Relaxed structures from a DFT study of an ordered monolayer of the carboxylic acid C11H5F17O2 (R-COOH → RCOO* + H*, R = 1H,1H,2H,2H-perfluorodecyl, H* on a surface anion) on bare monoclinic HfO2(001)

They can include metastable forms, forms that only their symmetry keeps from distorting, and reference structures, such as a clean host or a free molecule. Many lattices were held, and may come from another functional. Learned potentials proposed many of the starting structures, and made any amorphous part.

A slab (11 C, 17 F, 5 H, 8 Hf and 18 O atoms), relaxed in rev-vdW-DF2 with the first 6 atoms held:
59
Lattice="5.0895 0 0 0 5.1842 0 0 0 42" pbc="T T F"
O 4.043 3.686 1
O 1.29 1.035 1.263
Hf 2.806 4.949 1.895
Hf 0.106 2.399 2.099
O 1.55 3.67 2.667
O 3.633 1.3 2.998
O 3.936 3.965 3.575
O 0.866 1.606 4.005
Hf 2.476 2.811 4.463
Hf 4.747 0.221 4.828
O 1.25 4.187 5.282
O 3.178 1.304 5.75
O 3.606 3.847 6.158
O 0.427 0.957 6.69
Hf 2.072 4.956 7.105
Hf 4.306 2.373 7.47
O 0.864 3.531 7.911
O 2.763 1.308 8.389
O 3.187 3.958 8.789
O 5.088 1.588 9.323
Hf 1.639 2.743 9.747
Hf 3.947 0.171 10.127
O 0.484 4.2 10.565
H 1.442 0.222 10.88
O 2.142 0.961 10.888
O 3.126 3.361 11.32
O 4.374 1.558 11.925
C 3.915 2.71 12.14
H 4.875 4.319 13.099
C 4.267 3.447 13.404
H 3.333 3.858 13.823
H 0.831 2.152 14.01
C 5.01 2.602 14.437
H 4.374 1.779 14.801
F 1.26 4.409 15.225
C 0.311 3.47 15.618
F 4.307 4.184 16.061
F 2.084 2.108 16.383
C 0.903 2.66 16.816
F 0.03 1.644 17.098
F 2.045 4.469 17.874
C 1.154 3.467 18.139
F 5.056 4.016 18.521
F 2.858 2 18.946
C 1.705 2.614 19.341
F 0.778 1.66 19.653
F 3.068 4.27 20.391
C 2.003 3.454 20.639
F 0.915 4.224 20.926
F 3.303 1.681 21.578
C 2.33 2.583 21.906
F 1.202 1.907 22.274
F 4.053 3.936 22.865
C 2.828 3.408 23.142
F 1.949 4.424 23.39
F 3.789 1.525 24.29
C 2.971 2.586 24.468
F 1.772 2.153 24.909
F 3.51 3.396 25.408

A slab (11 C, 17 F, 5 H, 8 Hf and 18 O atoms), relaxed in rev-vdW-DF2 with the first 6 atoms held:
59
Lattice="5.0895 0 0 0 5.1842 0 0 0 42" pbc="T T F"
O 4.043 3.686 1
O 1.29 1.035 1.263
Hf 2.806 4.949 1.895
Hf 0.106 2.399 2.099
O 1.55 3.67 2.667
O 3.633 1.3 2.998
O 3.937 3.969 3.573
O 0.861 1.611 4.011
Hf 2.482 2.806 4.461
Hf 4.746 0.219 4.83
O 1.257 4.194 5.264
O 3.17 1.292 5.75
O 3.613 3.825 6.154
O 0.42 0.951 6.709
Hf 2.079 4.959 7.077
Hf 4.307 2.368 7.502
O 0.855 3.556 7.893
O 2.787 1.246 8.401
O 3.188 3.914 8.767
O 0.017 1.677 9.414
Hf 1.58 2.918 9.791
Hf 3.907 0.176 10.03
O 0.423 4.302 10.539
O 2.542 1.434 10.984
O 2.949 4.005 11.433
H 2.468 1.708 11.954
C 3.039 3.736 12.714
H 4.182 0.376 13.022
O 2.474 2.744 13.217
C 3.899 4.645 13.568
H 4.829 4.082 13.774
H 2.341 0.482 14.704
C 3.188 4.984 14.881
H 2.799 4.061 15.335
F 4.639 1.639 15.367
C 4.118 0.46 15.877
F 0.109 4.824 16.143
F 2.413 1.704 16.943
C 3.384 0.772 17.221
F 2.777 4.796 17.615
F 4.921 2.417 17.987
C 4.254 1.302 18.409
F 0.069 0.334 18.738
F 2.676 2.775 19.416
C 3.43 1.675 19.7
F 2.601 0.635 20.006
F 0.155 2.918 20.628
C 4.309 1.982 20.967
F 4.94 0.832 21.343
F 2.941 3.725 21.865
C 3.496 2.524 22.199
F 2.499 1.634 22.487
F 0.245 3.644 23.236
C 4.343 2.741 23.499
F 4.905 1.56 23.886
F 2.964 4.477 24.459
C 3.538 3.286 24.729
F 2.58 2.411 25.106
F 4.405 3.448 25.755

A slab (11 C, 17 F, 5 H, 8 Hf and 18 O atoms), relaxed in rev-vdW-DF2 with the first 6 atoms held:
59
Lattice="5.0895 0 0 0 5.1842 0 0 0 42" pbc="T T F"
O 4.043 3.686 1
O 1.29 1.035 1.263
Hf 2.806 4.949 1.895
Hf 0.106 2.399 2.099
O 1.55 3.67 2.667
O 3.633 1.3 2.998
O 3.937 3.965 3.575
O 0.867 1.606 4.005
Hf 2.478 2.808 4.462
Hf 4.749 0.218 4.829
O 1.253 4.185 5.279
O 3.181 1.302 5.751
O 3.609 3.844 6.16
O 0.43 0.948 6.691
Hf 2.074 4.947 7.105
Hf 4.309 2.366 7.468
O 0.872 3.517 7.9
O 2.773 1.289 8.396
O 3.189 3.94 8.799
O 0.002 1.59 9.316
Hf 1.639 2.745 9.751
Hf 3.937 0.182 10.12
O 0.484 4.205 10.537
H 1.432 0.235 10.868
O 2.131 0.972 10.888
O 3.122 3.392 11.37
O 4.371 1.557 11.877
C 3.979 2.733 12.111
H 4.963 4.407 12.971
C 4.557 3.441 13.31
H 0.297 2.824 13.683
H 2.712 4.33 14.103
C 3.545 3.69 14.438
H 3.13 2.745 14.824
F 4.722 0.45 15.141
C 4.273 4.393 15.572
F 0.301 3.664 15.927
F 2.453 0.356 16.559
C 3.419 4.613 16.859
F 2.815 3.424 17.159
F 4.961 0.999 17.761
C 4.22 5.093 18.119
F 5.057 4.081 18.492
F 2.628 1.415 19.051
C 3.339 0.295 19.362
F 2.474 4.454 19.612
F 0.057 1.478 20.378
C 4.171 0.566 20.67
F 4.755 4.579 21.057
F 2.776 2.312 21.522
C 3.328 1.115 21.876
F 2.326 0.224 22.143
F 0.049 2.249 22.946
C 4.149 1.339 23.192
F 4.712 0.162 23.587
F 2.738 3.063 24.116
C 3.321 1.88 24.406
F 2.368 0.997 24.774
F 4.169 2.06 25.443

A slab (22 C, 34 F, 10 H, 24 Hf and 52 O atoms), relaxed in rev-vdW-DF2 with the first 18 atoms held:
142
Lattice="-10.179 5.1842 0 -5.0895 -5.1842 0 0 0 42" pbc="T T F"
O -11.226 -1.498 1
O -6.136 -1.498 1
O -11.226 3.686 1
O -13.978 1.035 1.263
O -8.889 1.035 1.263
O -3.799 1.035 1.263
Hf -12.462 -0.235 1.895
Hf -7.373 -0.235 1.895
Hf -2.283 -0.235 1.895
Hf -4.983 -2.785 2.099
Hf -10.072 2.399 2.099
Hf -4.983 2.399 2.099
O -8.629 -1.515 2.667
O -3.539 -1.515 2.667
O -8.629 3.67 2.667
O -6.546 -3.885 2.998
O -11.635 1.299 2.998
O -6.546 1.299 2.998
O -11.337 -1.216 3.558
O -6.241 -1.234 3.584
O -11.344 3.97 3.59
O -4.209 -3.614 3.991
O -9.301 1.598 3.964
O -4.196 1.568 3.987
Hf -7.706 2.811 4.448
Hf -7.699 -2.387 4.476
Hf -2.609 -2.405 4.471
Hf -10.526 0.242 4.812
Hf -5.409 0.203 4.818
Hf -5.437 -4.963 4.851
O -8.943 -1.003 5.267
O -8.973 4.139 5.344
O -3.89 -1.113 5.367
O -6.957 1.294 5.677
O -7.006 -3.909 5.76
O -12.098 1.288 5.757
O -11.669 -1.33 6.1
O -6.595 -1.366 6.192
O -1.482 -1.348 6.174
O -9.697 1.066 6.595
O -4.624 -4.149 6.706
O -4.615 0.971 6.652
Hf -3.045 -0.303 7.12
Hf -13.197 -0.244 7.112
Hf -8.097 -0.165 7.05
Hf -5.804 2.431 7.401
Hf -5.904 -2.835 7.547
Hf -10.925 2.407 7.547
O -9.339 -1.491 7.906
O -9.346 3.658 8.114
O -4.499 -1.393 8.187
O -7.363 1.364 8.234
O -7.477 -3.932 8.35
O -12.514 1.26 8.418
O -11.966 -1.298 8.669
O -1.929 -1.361 8.769
O -6.986 -1.249 8.88
O -9.999 1.485 9.212
O -4.985 1.688 9.295
O -5.138 -3.68 9.421
Hf -8.321 2.564 9.67
Hf -8.659 -2.136 9.819
Hf -3.411 -2.613 9.909
Hf -5.562 -0.115 9.871
Hf -11.316 0.161 10.046
Hf -1.685 0.343 10.104
O -3.656 -0.614 10.488
O -7.17 1.094 10.75
O -9.752 -0.852 10.788
O -7.638 -3.349 11.017
O -12.758 -1.093 10.977
O -12.288 1.619 11.016
O -10.824 4.344 11.461
H -7.472 0.803 11.631
O -9.538 2.507 11.571
O -6.049 -1.015 11.711
O -4.598 -2.74 11.873
H -13.099 -0.945 11.874
C -10.383 3.295 12.073
C -5.55 -2.044 12.317
H -7 -3.178 13.286
H -11.767 2.362 13.326
C -10.898 3.031 13.468
C -6.247 -2.435 13.602
F -8.178 3.943 13.82
H -9.392 1.51 13.871
H -11.285 3.966 13.899
H -6.808 -1.569 13.984
H -4.588 -3.7 14.212
C -9.883 2.348 14.391
F -3.838 -1.181 14.628
C -5.341 -3.041 14.671
C -8.822 3.312 14.885
F -6.956 1.834 14.951
H -10.392 1.943 15.279
H -5.928 -3.639 15.387
C -4.633 -1.96 15.459
F -11.387 -0.623 15.62
F -9.395 4.329 15.619
C -7.713 2.644 15.761
F -5.549 -1.106 16.039
F -13.065 1.729 16.027
F -9.645 -2.45 16.257
C -11.85 -1.551 16.513
F -1.802 -1.136 16.491
C -3.723 -2.521 16.59
F -8.338 1.861 16.692
C -10.607 -2.227 17.203
C -2.831 -1.479 17.334
F -4.523 -3.149 17.51
F -12.575 -0.913 17.478
F -3.555 -0.36 17.603
F -5.892 1.761 17.737
F -7.668 -1.341 17.847
F -9.953 -0.041 17.902
C -10.002 -1.332 18.346
F -10.073 3.497 18.313
F -12.079 1.854 18.544
C -2.216 -2.009 18.683
C -8.56 -1.751 18.797
F -8.506 -3.111 18.893
F -1.112 0.097 18.856
C -11.097 3.95 19.094
F -10.825 -1.401 19.432
F -3.148 -1.88 19.67
F -5.92 -0.36 19.687
F -13.949 0.082 20.125
C -8.141 -1.144 20.18
F -8.512 0.171 20.227
F -6.144 -2.469 20.276
F -8.395 3.114 20.433
C -6.607 -1.212 20.476
C -10.68 3.775 20.594
C -9.178 4.15 20.848
F -10.869 2.472 20.96
F -8.782 -1.823 21.172
F -1.299 -0.616 21.366
F -6.399 -0.87 21.765
C -8.82 4.444 22.34
F -12.566 -0.641 22.45
F -14.461 0.42 22.752
F -9.253 3.438 23.134

A slab (22 C, 34 F, 10 H, 24 Hf and 52 O atoms), relaxed in rev-vdW-DF2 with the first 18 atoms held:
142
Lattice="-10.179 5.1842 0 -5.0895 -5.1842 0 0 0 42" pbc="T T F"
O -11.226 -1.498 1
O -6.136 -1.498 1
O -11.226 3.686 1
O -13.978 1.035 1.263
O -8.889 1.035 1.263
O -3.799 1.035 1.263
Hf -12.462 -0.235 1.895
Hf -7.373 -0.235 1.895
Hf -2.283 -0.235 1.895
Hf -4.983 -2.785 2.099
Hf -10.072 2.399 2.099
Hf -4.983 2.399 2.099
O -8.629 -1.515 2.667
O -3.539 -1.515 2.667
O -8.629 3.67 2.667
O -6.546 -3.885 2.998
O -11.635 1.299 2.998
O -6.546 1.299 2.998
O -11.33 -1.215 3.554
O -6.24 -1.227 3.59
O -11.344 3.968 3.581
O -4.217 -3.596 3.986
O -9.302 1.603 3.979
O -4.214 1.584 4.009
Hf -7.7 2.811 4.443
Hf -7.692 -2.394 4.477
Hf -2.615 -2.388 4.471
Hf -5.445 -4.955 4.836
Hf -10.521 0.237 4.804
Hf -5.413 0.199 4.844
O -8.923 -0.991 5.257
O -8.95 4.168 5.293
O -3.873 -1.071 5.352
O -12.091 1.286 5.731
O -6.984 1.295 5.731
O -7.004 -3.902 5.76
O -11.659 -1.351 6.094
O -6.58 -1.364 6.203
O -1.488 -1.349 6.165
O -9.724 1.014 6.642
O -4.614 -4.143 6.658
O -4.648 0.948 6.702
Hf -13.173 -0.2 7.059
Hf -8.13 -0.223 7.059
Hf -3.033 -0.292 7.155
Hf -5.871 2.387 7.406
Hf -5.832 -2.821 7.55
Hf -10.908 2.428 7.534
O -9.37 -1.603 7.849
O -9.339 3.684 7.984
O -4.328 -1.545 8.124
O -7.422 1.326 8.348
O -7.434 -3.913 8.398
O -12.466 1.278 8.39
O -12.012 -1.258 8.664
O -1.858 -1.297 8.779
O -7.058 -1.225 8.85
O -10.019 1.598 9.292
O -5.001 -3.729 9.356
O -5.071 1.574 9.378
Hf -8.652 -2.315 9.747
Hf -8.427 2.804 9.722
Hf -3.326 -2.597 9.858
Hf -11.246 0.155 10.036
Hf -6.431 0.319 10.027
Hf -1.446 0.357 10.131
O -9.643 -0.91 10.666
O -3.127 -0.745 10.822
O -9.993 3.94 10.789
O -7.496 -3.311 10.985
O -7.678 1.409 10.968
O -12.292 1.544 10.991
O -12.44 -1.197 11.193
O -5.834 -0.831 11.601
O -4.621 -2.705 11.736
H -3.47 -0.529 11.706
H -6.891 3.388 11.811
C -10.196 4.216 12.054
C -5.501 -1.943 12.193
O -0.844 -0.049 12.293
H -8.885 2.675 12.774
H -13.19 0.026 13.183
C -9.483 3.508 13.165
H -7.239 -2.118 13.392
C -6.15 -2.212 13.528
H -5.926 -3.242 13.831
F -3.534 -0.685 13.761
H -10.247 3.1 13.847
C -13.704 -0.632 13.904
F -6.703 3.124 13.964
H -5.979 -0.169 14.316
C -5.709 -1.199 14.603
H -14.33 -0.002 14.552
F -11.113 0.509 14.674
C -12.653 -1.303 14.754
C -4.212 -1.236 14.846
F -3.757 -2.532 14.98
F -1.452 -0.585 15.437
H -6.224 -1.431 15.546
C -11.793 -0.286 15.565
F -8.133 3.003 15.654
F -10.048 -1.874 15.942
F -3.963 0.883 15.874
C -3.752 -0.451 16.108
F -8.771 0.362 16.206
F -12.657 0.497 16.279
C -2.261 -0.649 16.54
C -10.762 -0.896 16.57
F -6.458 -3.64 16.889
F -2.138 -1.885 17.097
C -9.742 0.153 17.146
F -4.536 -0.844 17.158
F -10.39 1.328 17.382
F -11.452 -1.456 17.608
C -1.759 0.424 17.577
F -9.865 4.431 17.627
F -6.788 0.324 18.061
F -4.061 -3.499 18.26
F -8.606 -1.595 18.29
C -0.554 -0.084 18.442
F -2.78 0.759 18.413
C -9.049 -0.314 18.472
F -8.184 1.893 18.774
C -7.836 0.581 18.899
C -4.862 -4.124 19.171
F -1.037 -0.943 19.385
F -9.962 -0.294 19.485
F -5.756 -3.216 19.663
F -12.057 1.606 19.862
F -13.539 -0.62 19.991
F -5.013 -0.008 20.08
F -5.723 2.072 20.233
C -7.373 0.337 20.379
C -14.152 0.547 20.356
F -7.442 -0.997 20.67
C -5.911 0.806 20.675
C -13.034 1.548 20.791
F -3.372 -2.398 20.968
F -8.207 1.015 21.215
F -14.948 0.311 21.435
F -5.701 0.774 22.009
F -12.494 1.129 21.955

A slab (22 C, 34 F, 10 H, 24 Hf and 52 O atoms), relaxed in rev-vdW-DF2 with the first 18 atoms held:
142
Lattice="-10.179 5.1842 0 -5.0895 -5.1842 0 0 0 42" pbc="T T F"
O -11.226 -1.498 1
O -6.136 -1.498 1
O -11.226 3.686 1
O -13.978 1.035 1.263
O -8.889 1.035 1.263
O -3.799 1.035 1.263
Hf -12.462 -0.235 1.895
Hf -7.373 -0.235 1.895
Hf -2.283 -0.235 1.895
Hf -4.983 -2.785 2.099
Hf -10.072 2.399 2.099
Hf -4.983 2.399 2.099
O -8.629 -1.515 2.667
O -3.539 -1.515 2.667
O -8.629 3.67 2.667
O -6.546 -3.885 2.998
O -11.635 1.299 2.998
O -6.546 1.299 2.998
O -11.335 -1.208 3.569
O -6.235 -1.224 3.572
O -11.339 3.969 3.593
O -4.223 -3.585 4.002
O -9.325 1.624 4.01
O -4.22 1.602 4.012
Hf -7.691 -2.382 4.462
Hf -2.61 -2.391 4.472
Hf -7.708 2.817 4.453
Hf -5.424 -4.966 4.84
Hf -10.537 0.237 4.826
Hf -5.422 0.208 4.83
O -8.908 -0.955 5.23
O -3.842 -1.032 5.31
O -8.933 4.18 5.296
O -6.991 -3.896 5.744
O -12.103 1.294 5.74
O -6.996 1.304 5.73
O -11.662 -1.336 6.13
O -6.564 -1.355 6.157
O -1.471 -1.358 6.211
O -4.631 -4.214 6.708
O -4.669 0.938 6.696
O -9.771 0.96 6.726
Hf -13.175 -0.236 7.119
Hf -8.123 -0.235 7.055
Hf -3.015 -0.249 7.113
Hf -5.891 2.385 7.42
Hf -5.827 -2.809 7.5
Hf -10.921 2.407 7.559
O -9.324 -1.676 7.779
O -9.255 3.51 7.949
O -4.282 -1.547 8.017
O -7.401 -3.907 8.358
O -12.427 1.249 8.393
O -7.429 1.288 8.352
O -12.003 -1.271 8.79
O -7.015 -1.277 8.77
O -1.917 -1.23 8.881
O -5.09 1.628 9.328
O -5.055 -3.555 9.373
O -10.149 1.701 9.534
Hf -8.537 -2.476 9.626
Hf -8.385 2.662 9.804
Hf -3.527 -2.301 9.932
Hf -6.214 0.147 9.982
Hf -11.464 0.286 10.119
Hf -1.216 0.281 10.157
O -9.496 -0.868 10.507
O -9.579 4.286 10.539
O -4.892 -1.072 10.769
O -7.577 -3.551 10.922
O -12.935 1.315 10.933
H -14.115 -0.239 11.034
H -8.92 -0.189 10.962
O -7.634 1.086 10.96
O -12.23 -1.448 11.324
O -2.293 -1.214 11.474
C -11.674 -1.077 12.458
O -11.049 0.008 12.451
O -0.914 0.176 12.451
C -1.903 -0.601 12.559
H -4.425 -1.692 13.008
H -8.883 3.015 13.236
H -6.445 2.192 13.338
C -6.74 3.211 13.647
C -2.67 -0.69 13.838
C -3.783 -1.742 13.902
H -3.102 0.324 13.949
H -3.371 -2.76 13.98
C -8.214 3.197 14.092
F -6.653 -2.471 14.395
H -11.172 -1.626 14.454
F -8.299 0.857 14.509
H -8.49 4.163 14.543
H -1.951 -0.794 14.665
F -10.792 2.088 14.678
F -5.258 -0.212 14.959
C -4.638 -1.443 15.117
C -8.457 2.09 15.102
C -5.755 -2.488 15.429
F -5.17 -3.729 15.473
C -9.892 2.171 15.714
F -8.599 -3.24 16.12
F -7.545 2.165 16.135
F -3.836 -1.344 16.239
F -10.138 -0.149 16.211
F -12.589 0.957 16.309
F -10.018 3.412 16.286
F -7.093 -1.006 16.728
C -6.527 -2.247 16.779
C -10.262 1.088 16.786
C -7.654 -3.29 17.108
F -2.003 0.65 17.125
C -11.729 1.214 17.347
F -5.626 -2.283 17.806
F -9.378 1.189 17.815
F -11.932 2.489 17.782
F -5.362 1.138 17.892
F -11.918 -1.045 18.061
F -14.421 0.289 18.076
C -8.368 -3.044 18.492
F -8.938 -1.804 18.464
C -12.069 0.23 18.525
F -3.838 -0.152 18.875
C -4.394 1.094 18.854
C -13.524 0.395 19.1
F -7.43 -3.079 19.482
F -11.19 0.445 19.546
F -7.212 0.365 19.698
F -13.629 1.639 19.654
F -8.753 3.27 19.655
F -1.022 -0.659 19.798
C -13.916 -0.66 20.191
C -5.072 1.332 20.249
F -5.616 2.584 20.288
C -6.213 0.32 20.606
F -5.734 -0.94 20.674
C -10.274 4.684 20.769
F -13.045 -0.57 21.237
F -4.131 1.229 21.232
F -5.356 -4.477 21.348
F -10.462 3.725 21.704
F -6.715 0.659 21.815

A slab (24 Hf and 48 O atoms), relaxed in rev-vdW-DF2 with the first 18 atoms held:
72
Lattice="-10.179 5.1842 0 -5.0895 -5.1842 0 0 0 42" pbc="T T F"
O -11.226 -1.498 1
O -6.136 -1.498 1
O -11.226 3.686 1
O -13.978 1.035 1.263
O -8.889 1.035 1.263
O -3.799 1.035 1.263
Hf -12.462 -0.235 1.895
Hf -7.373 -0.235 1.895
Hf -2.283 -0.235 1.895
Hf -4.983 -2.785 2.099
Hf -10.072 2.399 2.099
Hf -4.983 2.399 2.099
O -8.629 -1.515 2.667
O -3.539 -1.515 2.667
O -8.629 3.67 2.667
O -6.546 -3.885 2.998
O -11.635 1.299 2.998
O -6.546 1.299 2.998
O -11.333 -1.207 3.554
O -6.242 -1.226 3.574
O -11.341 3.964 3.618
O -4.221 -3.603 4.01
O -9.317 1.609 3.997
O -4.204 1.592 3.981
Hf -7.708 2.817 4.446
Hf -7.697 -2.385 4.454
Hf -2.599 -2.417 4.491
Hf -10.543 0.236 4.829
Hf -5.417 0.223 4.799
Hf -5.417 -4.975 4.866
O -8.925 -0.987 5.261
O -3.849 -1.043 5.288
O -8.954 4.145 5.335
O -6.99 -3.888 5.748
O -6.979 1.299 5.693
O -12.12 1.253 5.751
O -11.652 -1.339 6.078
O -6.563 -1.349 6.17
O -1.499 -1.392 6.277
O -4.613 0.975 6.628
O -4.652 -4.21 6.737
O -9.733 1.022 6.698
Hf -8.093 -0.19 7.046
Hf -13.173 -0.264 7.134
Hf -3.055 -0.288 7.077
Hf -5.818 2.435 7.394
Hf -5.875 -2.802 7.473
Hf -10.881 2.362 7.689
O -9.325 -1.521 7.885
O -4.316 -1.583 7.971
O -9.327 3.605 8.06
O -7.437 -3.917 8.33
O -7.282 1.253 8.291
O -12.539 1.244 8.47
O -11.952 -1.333 8.637
O -7.01 -1.29 8.887
O -1.945 -1.231 9.035
O -4.954 1.671 9.252
O -5.113 -3.639 9.467
O -10.136 1.64 9.502
Hf -8.793 -2.072 9.843
Hf -8.301 2.534 9.761
Hf -3.479 -2.433 9.862
Hf -5.99 0.143 9.943
Hf -1.595 0.555 10.012
Hf -11.676 0.135 10.225
O -4.451 -0.912 10.714
O -10.017 -0.903 10.762
O -13.19 -1.055 10.865
O -7.339 1.119 10.905
O -7.723 -3.348 10.994
O -12.566 1.732 11.096

A slab (11 C, 17 F, 5 H, 16 Hf and 34 O atoms), relaxed in rev-vdW-DF2 with the first 12 atoms held:
83
Lattice="10.179 0 0 0 5.1842 0 0 0 42" pbc="T T F"
O 4.043 3.686 1
O 9.132 3.686 1
O 1.29 1.035 1.263
O 6.38 1.035 1.263
Hf 2.806 4.949 1.895
Hf 7.896 4.949 1.895
Hf 0.106 2.399 2.099
Hf 5.196 2.399 2.099
O 1.55 3.67 2.667
O 6.64 3.67 2.667
O 3.633 1.3 2.998
O 8.723 1.3 2.998
O 3.935 3.962 3.595
O 9.014 3.962 3.573
O 0.871 1.609 3.978
O 5.979 1.569 3.984
Hf 2.467 2.808 4.472
Hf 7.556 2.81 4.47
Hf 4.746 0.229 4.833
Hf 9.836 0.231 4.811
O 1.264 4.209 5.264
O 6.267 4.106 5.367
O 3.202 1.304 5.724
O 8.273 1.311 5.752
O 8.665 3.859 6.135
O 3.604 3.862 6.228
O 0.477 1.027 6.603
O 5.574 1.04 6.668
Hf 7.132 4.909 7.145
Hf 2.065 5.013 7.086
Hf 9.377 2.363 7.439
Hf 4.408 2.432 7.508
O 0.789 3.635 7.838
O 5.866 3.699 8.163
O 2.808 1.408 8.332
O 7.854 1.214 8.409
O 8.35 3.8 8.736
O 3.071 4.084 8.941
O 0.104 1.533 9.199
O 5.221 1.515 9.357
Hf 1.472 2.909 9.703
Hf 6.914 2.636 9.91
Hf 9.045 0.141 10.036
Hf 3.696 0.516 10.063
O 0.446 4.259 10.685
O 7.339 4.39 10.936
O 8.159 1.637 11.008
O 2.557 1.784 10.974
O 4.356 4.504 11.606
O 5.516 2.594 11.704
H 6.943 4.811 11.718
C 4.655 3.378 12.18
H 1.999 3.156 12.64
C 3.989 3.056 13.491
C 2.516 3.487 13.55
F 9.995 2.167 13.616
H 2.404 4.577 13.632
H 4.102 1.977 13.661
H 4.574 3.569 14.278
F 10.107 4.26 14.331
C 0.25 2.964 14.64
C 1.807 2.842 14.717
F 2.094 1.484 14.766
F 8.084 1.055 15.075
F 7.538 3.212 15.106
C 8.166 2.208 15.799
F 2.23 3.382 15.917
C 9.685 2.582 15.972
F 5.664 0.719 16.074
F 0.125 1.505 16.541
F 5.227 2.816 16.638
F 9.792 3.646 16.819
C 5.871 1.675 17.03
C 7.406 1.99 17.158
F 3.131 0.693 17.325
F 7.995 0.945 17.813
F 7.525 3.117 17.914
C 5.233 1.163 18.374
C 3.673 1.254 18.429
F 3.268 2.537 18.526
F 5.573 5.038 18.541
F 5.722 1.883 19.424
F 3.239 0.582 19.518

A slab (16 Hf and 32 O atoms), relaxed in rev-vdW-DF2 with the first 12 atoms held:
48
Lattice="10.179 0 0 0 5.1842 0 0 0 42" pbc="T T F"
O 4.043 3.686 1
O 9.132 3.686 1
O 1.29 1.035 1.263
O 6.38 1.035 1.263
Hf 2.806 4.949 1.895
Hf 7.896 4.949 1.895
Hf 0.106 2.399 2.099
Hf 5.196 2.399 2.099
O 1.55 3.67 2.667
O 6.64 3.67 2.667
O 3.633 1.3 2.998
O 8.723 1.3 2.998
O 3.928 3.965 3.593
O 9.018 3.965 3.593
O 0.874 1.599 3.988
O 5.964 1.599 3.989
Hf 2.463 2.815 4.473
Hf 7.552 2.815 4.473
Hf 4.743 0.237 4.824
Hf 9.832 0.237 4.824
O 1.23 4.178 5.296
O 6.32 4.178 5.297
O 3.195 1.323 5.736
O 8.285 1.324 5.736
O 3.59 3.865 6.214
O 8.679 3.866 6.214
O 0.464 1.009 6.654
O 5.554 1.01 6.654
Hf 2.043 4.951 7.124
Hf 7.132 4.951 7.125
Hf 4.32 2.374 7.478
Hf 9.41 2.374 7.477
O 0.824 3.588 7.959
O 5.913 3.587 7.959
O 2.853 1.224 8.361
O 7.942 1.224 8.361
O 3.159 3.886 8.944
O 8.248 3.888 8.943
O 0.138 1.525 9.283
O 5.228 1.525 9.284
Hf 1.591 2.79 9.847
Hf 6.681 2.79 9.848
Hf 3.975 0.24 10.059
Hf 9.064 0.241 10.059
O 0.406 4.159 10.686
O 5.495 4.158 10.688
O 2.739 1.508 10.96
O 7.829 1.509 10.96

A slab (11 C, 17 F, 5 H, 16 Hf and 34 O atoms), relaxed in rev-vdW-DF2 with the first 12 atoms held:
83
Lattice="5.0895 0 0 0 10.3684 0 0 0 42" pbc="T T F"
O 4.043 3.686 1
O 4.043 8.87 1
O 1.29 1.035 1.263
O 1.29 6.219 1.263
Hf 2.806 4.949 1.895
Hf 2.806 10.133 1.895
Hf 0.106 2.399 2.099
Hf 0.106 7.583 2.099
O 1.55 3.67 2.667
O 1.55 8.854 2.667
O 3.633 1.3 2.998
O 3.633 6.484 2.998
O 3.929 3.966 3.587
O 3.925 9.144 3.589
O 0.889 1.581 3.952
O 0.88 6.767 3.999
Hf 2.471 2.795 4.465
Hf 2.467 7.994 4.479
Hf 4.751 0.241 4.806
Hf 4.744 5.409 4.836
O 1.214 4.141 5.328
O 1.209 9.33 5.315
O 3.2 1.293 5.704
O 3.187 6.49 5.762
O 3.61 3.858 6.164
O 3.56 9.018 6.209
O 0.526 1.073 6.562
O 0.446 6.177 6.699
Hf 2.068 4.93 7.114
Hf 2.033 10.158 7.099
Hf 4.423 2.45 7.473
Hf 4.272 7.534 7.511
O 0.673 8.887 7.992
O 0.936 3.602 8.064
O 2.934 1.269 8.305
O 2.714 6.425 8.408
O 3.403 3.835 8.855
O 3.078 9.075 8.863
O 0.316 1.414 9.136
O 0.01 6.722 9.393
Hf 1.875 2.571 9.785
Hf 1.468 8.048 9.831
Hf 4.137 0.132 9.914
Hf 3.606 5.566 10.164
O 1.992 4.399 10.796
O 0.383 9.348 10.816
O 2.927 1.297 10.912
O 2.644 7.023 11.041
H 1.288 4.752 11.376
O 0.426 2.502 11.512
O 4.616 4.545 11.738
C 4.794 3.315 12.145
H 3.871 0.876 12.803
C 4.149 2.897 13.441
H 3.089 3.202 13.399
H 0.271 1.109 13.745
C 4.303 1.395 13.668
F 2.696 9.312 13.834
H 4.607 3.499 14.248
F 4.779 9.222 14.602
C 3.584 0.879 14.887
F 2.281 1.36 14.932
C 3.518 9.683 14.871
F 1.64 7.263 15.252
F 3.815 6.867 15.417
C 2.742 7.446 16.034
F 4.197 1.291 16.05
C 3.012 8.994 16.181
F 2.953 4.541 16.535
F 1.852 9.6 16.57
F 0.83 5.173 16.668
F 3.953 9.177 17.153
C 2.042 5.222 17.297
C 2.507 6.721 17.41
F 2.249 2.252 17.867
F 0.169 2.935 18.056
F 3.676 6.741 18.114
F 1.556 7.415 18.1
C 1.403 3.007 18.597
C 1.898 4.49 18.678
F 3.104 4.475 19.313
F 1.001 5.174 19.446
F 1.354 2.512 19.854

A slab (16 Hf and 32 O atoms), relaxed in rev-vdW-DF2 with the first 12 atoms held:
48
Lattice="10.179 0 0 0 5.1842 0 0 0 42" pbc="T T F"
O 4.043 3.686 1
O 9.132 3.686 1
O 1.29 1.035 1.263
O 6.38 1.035 1.263
Hf 2.806 4.949 1.895
Hf 7.896 4.949 1.895
Hf 0.106 2.399 2.099
Hf 5.196 2.399 2.099
O 1.55 3.67 2.667
O 6.64 3.67 2.667
O 3.633 1.3 2.998
O 8.723 1.3 2.998
O 9.027 3.961 3.55
O 3.928 3.969 3.614
O 0.873 1.601 3.983
O 5.964 1.588 3.999
Hf 2.466 2.799 4.474
Hf 7.571 2.808 4.458
Hf 4.743 0.24 4.848
Hf 9.84 0.211 4.806
O 6.301 4.15 5.313
O 1.267 4.191 5.286
O 3.195 1.321 5.745
O 8.273 1.282 5.742
O 8.703 3.822 6.085
O 3.597 3.88 6.275
O 0.471 0.992 6.619
O 5.56 1.04 6.701
Hf 7.193 4.93 7.086
Hf 2.028 4.981 7.116
Hf 9.387 2.341 7.468
Hf 4.41 2.442 7.509
O 0.833 3.574 7.891
O 5.872 3.716 8.017
O 7.814 1.244 8.386
O 2.818 1.364 8.352
O 8.382 3.86 8.625
O 3.017 4.07 9.159
O 0.01 1.538 9.263
O 5.112 1.779 9.526
Hf 6.926 2.805 9.778
Hf 1.293 2.953 9.855
Hf 3.617 0.621 10.027
Hf 8.756 0.189 10.161
O 6.965 4.504 10.703
O 0.185 4.26 10.752
O 2.436 1.723 11.03
O 8.047 1.812 11.024
